Relaxed structures: Pbam PbZrO3(100) on P-62m SrP(10-10)

1 cell of PbZrO3(100) on 2 of SrP(10-10), with [001] along [1-210]; the film is strained by +2.1% and −1.7% in the plane and −0.2% along its normal. The learned potential PET-MAD placed the film on the substrate, for up to three pairs of terminations. DFT then relaxed up to 6 Å on each side of the interface, with the rest of the substrate held and the rest of the film rigid, and the same atoms of each slab alone.

The interface (84 O, 48 P, 28 Pb, 48 Sr and 28 Zr atoms), relaxed in r2SCAN+rVV10:
236
Lattice="0 8.0547 0 -12.0537 0 0 0 0 61.44" pbc="T T F"
Sr -9.039 5.834 6.597
Sr -3.013 5.834 6.597
P -10.937 8.027 6.789
P -7.145 8.034 6.788
P -4.91 8.027 6.789
P -1.118 8.034 6.788
Sr -6.026 2.644 6.885
Sr 0.001 2.644 6.885
P -10.174 4.026 8.913
P -7.906 4.023 8.912
P -4.148 4.026 8.913
P -1.88 4.023 8.912
Sr -9.04 1.116 8.99
Sr -3.014 1.116 8.99
Sr -6.029 6.464 9.068
Sr -0.002 6.464 9.068
Sr -6.027 2.801 11.131
Sr 0 2.801 11.131
P -10.9 0 11.332
P -7.181 0 11.332
P -4.873 0 11.332
P -1.154 0 11.332
Sr -9.04 5.479 11.522
Sr -3.013 5.479 11.522
Sr -9.04 1.452 13.467
Sr -3.013 1.452 13.467
P -10.9 4.027 13.657
P -7.181 4.027 13.657
P -4.873 4.027 13.657
P -1.154 4.027 13.657
Sr -6.027 6.828 13.858
Sr 0 6.828 13.858
P -10.162 0 15.982
P -7.919 0 15.982
P -4.135 0 15.982
P -1.892 0 15.982
Sr -6.027 2.453 15.982
Sr 0 2.453 15.982
Sr -9.04 5.151 15.982
Sr -3.013 5.151 15.982
Sr -6.027 6.828 18.107
Sr 0 6.828 18.107
P -10.9 4.027 18.308
P -7.181 4.027 18.308
P -4.873 4.027 18.308
P -1.154 4.027 18.308
Sr -9.04 1.452 18.497
Sr -3.013 1.452 18.497
Sr -9.04 5.479 20.443
Sr -3.013 5.479 20.443
P -10.9 0 20.633
P -7.181 0 20.633
P -4.873 0 20.633
P -1.154 0 20.633
Sr -6.027 2.801 20.833
Sr 0 2.801 20.833
Sr -9.04 1.123 22.958
Sr -3.013 1.123 22.958
P -10.162 4.027 22.958
P -7.919 4.027 22.958
P -4.135 4.027 22.958
P -1.892 4.027 22.958
Sr -6.027 6.481 22.958
Sr 0 6.481 22.958
Sr -6.027 2.801 25.083
Sr 0 2.801 25.083
P -10.9 0 25.283
P -7.181 0 25.283
P -4.873 0 25.283
P -1.154 0 25.283
Sr -9.04 5.479 25.473
Sr -3.013 5.479 25.473
Sr -9.04 1.452 27.419
Sr -3.013 1.452 27.419
P -10.9 4.027 27.608
P -7.181 4.027 27.608
P -4.873 4.027 27.608
P -1.154 4.027 27.608
Sr -6.003 6.798 27.748
Sr -0.06 6.887 27.958
P -4.01 7.862 29.624
Sr -9.082 5.248 29.741
Sr -5.929 2.212 29.774
Sr -2.94 5.119 29.901
P -7.984 8.041 29.853
Sr -0.062 2.486 30.007
P -10.21 0.113 30.118
P -1.915 0.055 30.385
Sr -5.923 6.742 31.614
P -7.209 3.986 31.753
P -4.937 3.922 31.933
P -11.14 4.722 31.893
P -1.235 4.402 32.407
Sr -8.639 1.433 32.558
O -6.295 0.754 32.913
Sr -0.567 7.255 33.318
Pb -11.674 2.802 33.685
Sr -3.3 1.961 33.821
Pb -9.466 5.657 34.005
O -6.261 6.109 34.08
Zr -6.282 4.14 34.164
Zr -6.4 7.988 34.61
O -8.338 0.221 34.949
O -7.9 3.475 35.153
O -10.895 7.151 35.228
O -4.552 0.24 35.252
O -1.802 0.161 35.3
O -4.748 3.462 35.284
O -10.765 4.182 35.305
O -1.879 3.12 35.528
Pb -0.526 1.62 36.61
Zr -3.297 3.754 36.744
Pb -0.035 5.676 36.654
Zr -9.431 7.809 36.681
Zr -3.247 7.806 36.715
Zr -9.302 3.67 36.762
O -8.918 5.765 36.775
O -9.722 1.733 36.949
O -2.984 5.784 36.907
Pb -6.261 1.848 37.127
Pb -6.579 5.789 37.23
O -3.751 1.748 37.302
O -7.622 7.931 37.94
O -7.61 3.572 38.054
O -10.95 7.443 38.147
O -10.867 4.085 38.204
O -1.809 0.121 38.301
O -4.799 4.111 38.313
O -4.773 7.417 38.289
O -1.883 3.458 38.405
O -5.99 1.745 39.419
Pb -3.425 5.767 39.397
Pb -3.245 1.767 39.51
O -6.697 5.776 39.545
Zr -0.269 3.765 39.639
Zr -0.267 7.791 39.642
Zr -6.295 3.764 39.781
Zr -6.296 7.79 39.776
O -0.671 5.776 39.877
Pb -9.244 1.744 39.951
O -11.951 1.75 40.01
Pb -9.366 5.783 39.996
O -7.931 0.009 41.008
O -7.922 3.477 41.014
O -4.792 3.953 41.178
O -10.827 4.159 41.181
O -10.817 7.391 41.173
O -4.798 7.598 41.179
O -1.667 0.019 41.339
O -1.665 3.487 41.34
O -9.696 1.746 42.342
Pb -0.344 1.76 42.399
Pb -0.222 5.774 42.358
O -8.921 5.776 42.471
Zr -3.294 3.759 42.578
Zr -3.295 7.784 42.576
Zr -9.321 3.762 42.712
Zr -9.32 7.787 42.714
O -2.894 5.774 42.813
Pb -6.367 1.756 42.889
Pb -6.25 5.767 42.93
O -3.671 1.745 42.95
O -7.692 0.018 43.949
O -7.686 3.491 43.945
O -10.817 3.95 44.114
O -4.8 4.163 44.108
O -4.79 7.392 44.116
O -10.824 7.595 44.11
O -1.901 0.006 44.279
O -1.893 3.474 44.272
Pb -3.215 1.736 45.338
O -5.926 1.751 45.274
Pb -3.338 5.78 45.292
O -6.697 5.776 45.416
Zr -0.269 3.765 45.51
Zr -0.267 7.791 45.513
Zr -6.296 7.79 45.648
Zr -6.295 3.764 45.651
O -0.671 5.776 45.748
Pb -9.244 1.744 45.822
O -11.951 1.75 45.881
Pb -9.366 5.783 45.867
O -7.931 0.009 46.879
O -7.922 3.477 46.885
O -4.792 3.953 47.049
O -10.817 7.391 47.044
O -4.798 7.598 47.05
O -10.827 4.159 47.052
O -1.667 0.019 47.21
O -1.665 3.487 47.211
O -9.696 1.746 48.213
Pb -0.222 5.774 48.229
Pb -0.344 1.76 48.27
O -8.921 5.776 48.342
Zr -3.294 3.759 48.449
Zr -3.295 7.784 48.447
Zr -9.321 3.762 48.583
Zr -9.32 7.787 48.585
O -2.894 5.774 48.684
O -3.671 1.745 48.821
Pb -6.367 1.756 48.76
Pb -6.25 5.767 48.801
O -7.661 8.046 49.748
O -7.756 3.431 49.865
O -10.87 3.912 49.942
O -4.795 4.169 49.94
O -4.791 7.389 49.953
O -10.761 7.551 50.078
O -1.913 8.002 50.145
O -1.948 3.511 50.165
O -5.883 1.759 51.057
Pb -3.405 5.755 51.104
Pb -3.272 1.747 51.166
Zr -0.251 3.782 51.32
O -6.655 5.798 51.251
Zr -0.283 7.759 51.389
Zr -6.315 7.835 51.513
Zr -6.368 3.768 51.558
O -0.714 5.739 51.672
O -0.207 1.724 51.761
Pb -9.189 1.985 51.994
Pb -9.249 6.26 51.976
O -8.014 0.004 52.559
O -7.804 3.409 52.808
O -4.75 3.845 52.858
O -4.782 7.721 52.89
O -11.008 7.373 53
O -11.168 3.858 53.084
O -1.789 3.546 53.233
O -1.721 7.905 53.199
Pb -0.265 1.969 53.997
Pb -0.162 5.744 53.998
Zr -3.439 3.738 54.238
Zr -3.374 7.786 54.2
O -3.279 5.761 54.795
O -3.398 1.726 54.858

The strained slab of Pbam PbZrO3(100) alone (84 O, 28 Pb and 28 Zr atoms), relaxed in r2SCAN+rVV10:
140
Lattice="0 8.0547 0 -12.0537 0 0 0 0 34.56" pbc="T T F"
O -6.173 1.729 6.523
O -6.305 5.763 6.58
Zr -6.144 3.74 7.132
Zr -6.214 7.785 7.171
Pb -9.339 1.987 7.391
Pb -9.391 5.746 7.386
O -7.798 3.559 8.131
O -7.854 7.901 8.185
O -10.464 3.865 8.302
O -10.623 7.375 8.377
O -4.822 7.709 8.5
O -1.824 3.383 8.577
O -4.876 3.858 8.553
O -1.574 0.04 8.858
Pb -0.325 6.298 9.427
Pb -0.448 2.016 9.48
O -9.36 1.728 9.619
O -8.87 5.738 9.698
Zr -3.246 3.778 9.836
Zr -3.292 7.842 9.871
Zr -9.309 7.761 9.993
Zr -9.339 3.787 10.07
O -2.93 5.805 10.139
Pb -6.322 1.748 10.218
O -3.728 1.76 10.325
Pb -6.218 5.743 10.294
O -7.624 3.538 11.195
O -7.679 7.975 11.23
O -10.899 7.54 11.286
O -4.798 7.405 11.438
O -1.808 3.39 11.496
O -10.765 3.92 11.45
O -4.786 4.162 11.46
O -1.932 8.048 11.649
O -5.971 1.74 12.564
Pb -3.219 1.763 12.63
Pb -3.347 5.821 12.571
O -6.692 5.769 12.715
Zr -0.265 3.758 12.808
Zr -0.263 7.784 12.811
Zr -6.291 7.783 12.946
Zr -6.291 3.757 12.95
O -0.666 5.769 13.046
Pb -9.239 1.737 13.121
O -11.946 1.743 13.18
Pb -9.361 5.776 13.165
O -7.926 0.003 14.177
O -7.918 3.47 14.184
O -4.788 3.946 14.348
O -10.812 7.385 14.343
O -4.793 7.591 14.348
O -10.822 4.152 14.351
O -1.662 0.013 14.508
O -1.66 3.481 14.509
O -9.691 1.74 15.511
Pb -0.217 5.767 15.528
Pb -0.339 1.753 15.569
O -8.916 5.769 15.64
Zr -3.289 3.752 15.748
Zr -3.29 7.778 15.745
Zr -9.316 3.755 15.882
Zr -9.315 7.78 15.884
O -2.889 5.768 15.982
Pb -6.362 1.749 16.058
O -3.667 1.738 16.12
Pb -6.245 5.761 16.1
O -7.687 0.011 17.119
O -7.682 3.485 17.115
O -10.813 3.943 17.283
O -4.796 4.157 17.278
O -4.786 7.386 17.285
O -10.82 7.588 17.28
O -1.896 -0.001 17.449
O -1.888 3.467 17.442
O -5.921 1.744 18.444
Pb -3.21 1.729 18.508
Pb -3.333 5.773 18.462
O -6.692 5.769 18.586
Zr -0.265 3.758 18.679
Zr -0.263 7.784 18.682
Zr -6.291 3.757 18.821
Zr -6.291 7.783 18.817
O -0.666 5.769 18.918
Pb -9.239 1.737 18.992
Pb -9.361 5.776 19.037
O -11.946 1.743 19.051
O -7.926 0.003 20.048
O -7.918 3.47 20.055
O -4.788 3.946 20.219
O -10.822 4.152 20.222
O -10.812 7.385 20.214
O -4.793 7.591 20.219
O -1.662 0.013 20.379
O -1.66 3.481 20.38
O -9.691 1.74 21.382
Pb -0.339 1.753 21.44
Pb -0.217 5.767 21.399
O -8.916 5.769 21.511
Zr -3.289 3.752 21.619
Zr -3.29 7.778 21.616
Zr -9.316 3.755 21.753
Zr -9.315 7.78 21.755
Pb -6.362 1.749 21.929
O -2.889 5.768 21.854
O -3.667 1.738 21.991
Pb -6.245 5.761 21.971
O -7.656 8.039 22.918
O -7.751 3.425 23.035
O -10.866 3.905 23.112
O -4.79 4.162 23.11
O -4.786 7.382 23.122
O -10.757 7.544 23.248
O -1.944 3.504 23.334
O -1.909 7.995 23.314
O -5.878 1.752 24.227
Pb -3.268 1.74 24.335
Pb -3.4 5.748 24.274
O -6.651 5.791 24.42
Zr -0.246 3.775 24.489
Zr -0.278 7.752 24.558
Zr -6.363 3.761 24.728
Zr -6.31 7.828 24.682
O -0.71 5.732 24.842
O -0.202 1.717 24.93
Pb -9.244 6.253 25.146
Pb -9.185 1.978 25.164
O -8.009 8.052 25.728
O -7.8 3.402 25.977
O -4.745 3.838 26.027
O -4.777 7.714 26.059
O -11.004 7.366 26.169
O -11.163 3.851 26.254
O -1.784 3.539 26.402
O -1.717 7.899 26.368
Pb -0.26 1.962 27.167
Pb -0.157 5.737 27.167
Zr -3.435 3.731 27.407
Zr -3.37 7.779 27.37
O -3.393 1.719 28.027
O -3.274 5.754 27.964

The interface (84 O, 48 P, 28 Pb, 48 Sr and 28 Zr atoms), relaxed in r2SCAN+rVV10:
236
Lattice="0 8.0547 0 -12.0537 0 0 0 0 61.44" pbc="T T F"
Sr -9.039 5.834 6.564
Sr -3.013 5.834 6.564
P -10.937 8.027 6.755
P -7.145 8.034 6.754
P -4.91 8.027 6.755
P -1.118 8.034 6.754
Sr -6.026 2.644 6.851
Sr 0.001 2.644 6.851
P -10.174 4.026 8.88
P -7.906 4.023 8.878
P -4.148 4.026 8.88
P -1.88 4.023 8.878
Sr -9.04 1.116 8.956
Sr -3.014 1.116 8.956
Sr -6.029 6.464 9.034
Sr -0.002 6.464 9.034
Sr -6.027 2.801 11.098
Sr 0 2.801 11.098
P -10.9 0 11.298
P -7.181 0 11.298
P -4.873 0 11.298
P -1.154 0 11.298
Sr -9.04 5.479 11.488
Sr -3.013 5.479 11.488
Sr -9.04 1.452 13.434
Sr -3.013 1.452 13.434
P -10.9 4.027 13.623
P -7.181 4.027 13.623
P -4.873 4.027 13.623
P -1.154 4.027 13.623
Sr -6.027 6.828 13.824
Sr 0 6.828 13.824
P -10.162 0 15.949
P -7.919 0 15.949
P -4.135 0 15.949
P -1.892 0 15.949
Sr -6.027 2.453 15.949
Sr 0 2.453 15.949
Sr -9.04 5.151 15.949
Sr -3.013 5.151 15.949
Sr -6.027 6.828 18.073
Sr 0 6.828 18.073
P -10.9 4.027 18.274
P -7.181 4.027 18.274
P -4.873 4.027 18.274
P -1.154 4.027 18.274
Sr -9.04 1.452 18.464
Sr -3.013 1.452 18.464
Sr -9.04 5.479 20.409
Sr -3.013 5.479 20.409
P -10.9 0 20.599
P -7.181 0 20.599
P -4.873 0 20.599
P -1.154 0 20.599
Sr -6.027 2.801 20.799
Sr 0 2.801 20.799
Sr -9.04 1.123 22.924
Sr -3.013 1.123 22.924
P -10.162 4.027 22.924
P -7.919 4.027 22.924
P -4.135 4.027 22.924
P -1.892 4.027 22.924
Sr -6.027 6.481 22.924
Sr 0 6.481 22.924
Sr -6.027 2.801 25.049
Sr 0 2.801 25.049
P -10.9 0 25.249
P -7.181 0 25.249
P -4.873 0 25.249
P -1.154 0 25.249
Sr -9.04 5.479 25.439
Sr -3.013 5.479 25.439
Sr -9.04 1.452 27.385
Sr -3.013 1.452 27.385
P -10.9 4.027 27.575
P -7.181 4.027 27.575
P -4.873 4.027 27.575
P -1.154 4.027 27.575
Sr -0.011 6.813 27.737
Sr -5.991 6.877 27.886
Sr -8.994 5.256 29.748
P -2.002 7.917 29.677
P -10.074 0.029 29.811
Sr -0.111 2.261 29.797
Sr -3.051 5.149 29.822
Sr -5.969 2.5 29.957
P -4.186 0.027 30.157
P -7.85 0.079 30.162
P -10.904 4.078 31.72
Sr -0.048 6.844 31.66
P -1.085 3.977 32.022
P -7.236 4.437 32.115
P -5.004 4.502 32.145
Sr -9.328 1.635 32.477
O -11.588 0.849 32.935
Sr -6.231 7.258 32.917
Pb -2.969 5.958 33.736
Pb -6.163 2.704 33.765
Sr -2.481 2.126 34.099
O -11.691 6.218 34.089
Zr -11.495 4.265 34.21
Zr -11.441 0.032 34.635
O -9.501 0.339 34.949
O -9.807 3.768 35.137
O -3.421 4.335 35.126
O -3.806 7.447 35.299
O -1.152 0.469 35.38
O -0.814 3.498 35.43
O -6.735 7.756 35.367
O -6.634 3.796 35.653
Pb -5.372 6.219 36.466
O -3.023 1.977 36.588
Zr -8.409 3.917 36.622
Zr -8.303 8.003 36.574
Zr -2.391 4.019 36.857
O -8.331 5.957 36.939
Zr -2.46 7.979 36.885
Pb -5.28 2.139 36.956
O -8.613 1.93 37.147
O -2.002 5.988 37.095
Pb -11.527 2.019 37.214
Pb -11.357 5.954 37.292
O -0.895 0.341 38.23
O -0.835 3.562 38.224
O -4.093 3.996 38.165
O -10.09 4.239 38.187
O -10.077 7.668 38.182
O -4.096 7.843 38.207
O -7.081 0.045 38.42
O -7.134 3.797 38.503
Pb -8.39 5.995 39.348
Pb -8.447 1.934 39.469
O -11.031 1.951 39.551
O -11.891 5.978 39.609
Zr -5.463 3.967 39.702
Zr -5.461 7.993 39.705
Zr -11.489 3.966 39.844
Zr -11.489 7.992 39.84
O -5.864 5.978 39.94
Pb -2.384 1.946 40.015
O -5.091 1.952 40.074
Pb -2.506 5.985 40.059
O -1.071 0.212 41.071
O -1.062 3.68 41.078
O -9.986 4.155 41.242
O -3.967 4.361 41.245
O -3.957 7.594 41.237
O -9.991 7.8 41.242
O -6.861 0.222 41.402
O -6.859 3.69 41.403
O -2.836 1.949 42.405
Pb -5.415 5.976 42.422
Pb -5.538 1.962 42.462
O -2.061 5.978 42.534
Zr -8.487 3.961 42.642
Zr -8.488 7.987 42.639
Zr -2.461 3.964 42.775
Zr -2.46 7.99 42.778
O -8.088 5.977 42.876
O -8.865 1.947 43.014
Pb -11.56 1.958 42.952
Pb -11.444 5.97 42.993
O -0.832 0.22 44.012
O -0.827 3.694 44.009
O -3.957 4.153 44.177
O -9.994 4.366 44.172
O -9.984 7.595 44.179
O -3.964 7.797 44.174
O -7.095 0.209 44.342
O -7.087 3.676 44.335
O -11.119 1.953 45.338
Pb -8.408 1.938 45.402
Pb -8.531 5.982 45.355
O -11.891 5.978 45.48
Zr -5.463 3.967 45.573
Zr -5.461 7.993 45.576
Zr -11.489 3.966 45.715
Zr -11.489 7.992 45.711
O -5.864 5.978 45.811
Pb -2.384 1.946 45.886
O -5.091 1.952 45.944
Pb -2.506 5.985 45.93
O -1.071 0.212 46.942
O -1.062 3.68 46.949
O -9.986 4.155 47.113
O -3.967 4.361 47.115
O -3.957 7.594 47.108
O -9.991 7.8 47.113
O -6.861 0.222 47.273
O -6.859 3.69 47.274
O -2.836 1.949 48.276
Pb -5.538 1.962 48.333
Pb -5.415 5.976 48.292
O -2.061 5.978 48.405
Zr -8.487 3.961 48.512
Zr -8.488 7.987 48.51
Zr -2.461 3.964 48.646
Zr -2.46 7.99 48.649
O -8.088 5.977 48.747
Pb -11.56 1.958 48.823
O -8.865 1.947 48.885
Pb -11.444 5.97 48.864
O -10.091 4.322 49.941
O -10.089 7.624 49.942
O -0.936 0.312 50.006
O -0.934 3.592 50.001
O -3.918 4.167 50.066
O -3.921 7.784 50.061
O -7.221 0.148 50.242
O -7.214 3.746 50.236
O -10.995 1.95 51.119
O -5.905 5.976 51.136
Pb -8.354 1.947 51.233
Pb -8.196 5.977 51.162
O -11.88 5.977 51.348
Zr -5.446 3.95 51.47
Zr -11.444 3.985 51.519
Zr -11.437 7.968 51.516
Zr -5.444 7.999 51.465
O -5.408 1.947 51.576
Pb -2.243 1.94 51.748
Pb -2.707 5.968 51.792
O -0.805 0.54 52.894
O -0.818 3.359 52.888
O -4.112 4.557 52.915
O -4.106 7.397 52.908
O -10.047 3.921 53.081
O -6.914 4.18 53.136
O -6.903 7.759 53.144
O -10.029 8.022 53.066
Pb -11.777 1.957 54.19
Zr -8.483 3.982 54.24
Pb -5.293 5.983 54.184
Zr -8.479 7.958 54.239
O -8.509 1.943 54.801
O -8.508 5.971 54.905

The strained slab of Pbam PbZrO3(100) alone (84 O, 28 Pb and 28 Zr atoms), relaxed in r2SCAN+rVV10:
140
Lattice="0 8.0547 0 -12.0537 0 0 0 0 34.56" pbc="T T F"
O -11.458 5.97 6.548
O -11.472 1.944 6.64
Zr -11.489 3.979 7.208
Zr -11.491 7.961 7.207
Pb -8.256 1.96 7.313
Pb -2.603 5.975 7.303
O -0.996 4.185 8.319
O -1.002 7.757 8.313
O -9.94 3.892 8.387
O -9.953 8.045 8.396
O -7.133 0.541 8.574
O -7.124 3.362 8.58
O -3.805 4.55 8.551
O -3.81 7.394 8.553
Pb -5.205 5.967 9.689
Pb -5.723 1.943 9.765
O -2.466 1.946 9.877
Zr -8.53 3.998 9.949
Zr -8.531 7.951 9.944
Zr -2.482 3.945 9.993
Zr -2.484 8.001 9.992
O -8.104 5.975 10.111
Pb -11.637 1.947 10.208
O -9.01 1.947 10.307
Pb -11.794 5.973 10.291
O -2.015 5.973 10.27
O -0.691 0.125 11.203
O -0.692 3.767 11.207
O -6.975 0.336 11.429
O -6.979 3.558 11.432
O -3.997 4.183 11.395
O -3.991 7.767 11.4
O -9.876 4.304 11.546
O -9.874 7.646 11.547
O -11.147 1.947 12.583
Pb -8.524 1.943 12.598
O -11.899 5.973 12.718
Pb -8.639 5.974 12.685
Zr -5.471 3.962 12.811
Zr -5.469 7.988 12.815
Zr -11.497 7.988 12.949
Zr -11.497 3.961 12.954
O -5.872 5.973 13.05
Pb -2.392 1.941 13.124
O -5.099 1.947 13.183
Pb -2.514 5.98 13.169
O -1.078 0.207 14.181
O -1.07 3.675 14.187
O -3.965 7.589 14.346
O -9.994 4.15 14.351
O -3.975 4.356 14.354
O -9.999 7.795 14.352
O -6.869 0.217 14.512
O -6.866 3.685 14.513
O -2.844 1.944 15.514
Pb -5.423 5.971 15.531
Pb -5.545 1.958 15.572
O -2.069 5.974 15.644
Zr -8.496 7.982 15.748
Zr -8.495 3.956 15.751
Zr -2.469 3.959 15.885
Zr -2.468 7.985 15.887
O -8.096 5.972 15.986
O -8.873 1.942 16.123
Pb -11.568 1.953 16.062
Pb -11.452 5.965 16.103
O -0.84 0.215 17.122
O -0.834 3.689 17.118
O -3.965 4.148 17.287
O -10.002 4.361 17.281
O -9.992 7.59 17.289
O -3.972 7.792 17.283
O -7.095 3.672 17.445
O -7.102 0.204 17.452
O -11.127 1.948 18.447
Pb -8.416 1.933 18.511
Pb -8.539 5.978 18.465
O -11.899 5.973 18.589
Zr -5.471 3.962 18.682
Zr -5.469 7.988 18.686
Zr -11.497 3.961 18.824
Zr -11.497 7.988 18.82
O -5.872 5.973 18.921
Pb -2.392 1.941 18.995
Pb -2.514 5.98 19.04
O -5.099 1.947 19.054
O -1.078 0.207 20.052
O -1.07 3.675 20.058
O -9.994 4.15 20.222
O -3.975 4.356 20.225
O -3.965 7.589 20.217
O -9.999 7.795 20.223
O -6.869 0.217 20.383
O -6.866 3.685 20.384
O -2.844 1.944 21.386
Pb -5.545 1.958 21.443
Pb -5.423 5.971 21.402
O -2.069 5.974 21.515
Zr -8.495 3.956 21.622
Zr -8.496 7.982 21.619
Zr -2.469 3.959 21.756
Zr -2.468 7.985 21.758
Pb -11.568 1.953 21.933
O -8.096 5.972 21.857
O -8.873 1.942 21.994
Pb -11.452 5.965 21.974
O -0.944 0.307 23.116
O -0.942 3.587 23.111
O -10.099 4.318 23.05
O -10.097 7.619 23.051
O -3.926 4.162 23.175
O -3.929 7.779 23.17
O -7.222 3.741 23.345
O -7.229 0.143 23.351
O -11.003 1.945 24.229
O -5.913 5.971 24.246
Pb -8.362 1.942 24.342
Pb -8.204 5.972 24.272
O -11.888 5.972 24.457
Zr -5.454 3.945 24.58
Zr -11.452 3.981 24.629
Zr -11.445 7.963 24.625
Zr -5.452 7.995 24.575
O -5.415 1.942 24.686
Pb -2.25 1.935 24.858
Pb -2.715 5.963 24.902
O -0.813 0.535 26.004
O -0.826 3.354 25.998
O -4.12 4.552 26.024
O -4.114 7.393 26.018
O -10.055 3.916 26.19
O -6.922 4.175 26.246
O -10.037 8.018 26.175
O -6.911 7.754 26.253
Pb -11.785 1.952 27.299
Zr -8.491 3.977 27.349
Pb -5.301 5.978 27.294
Zr -8.487 7.953 27.349
O -8.517 1.938 27.911
O -8.516 5.966 28.014
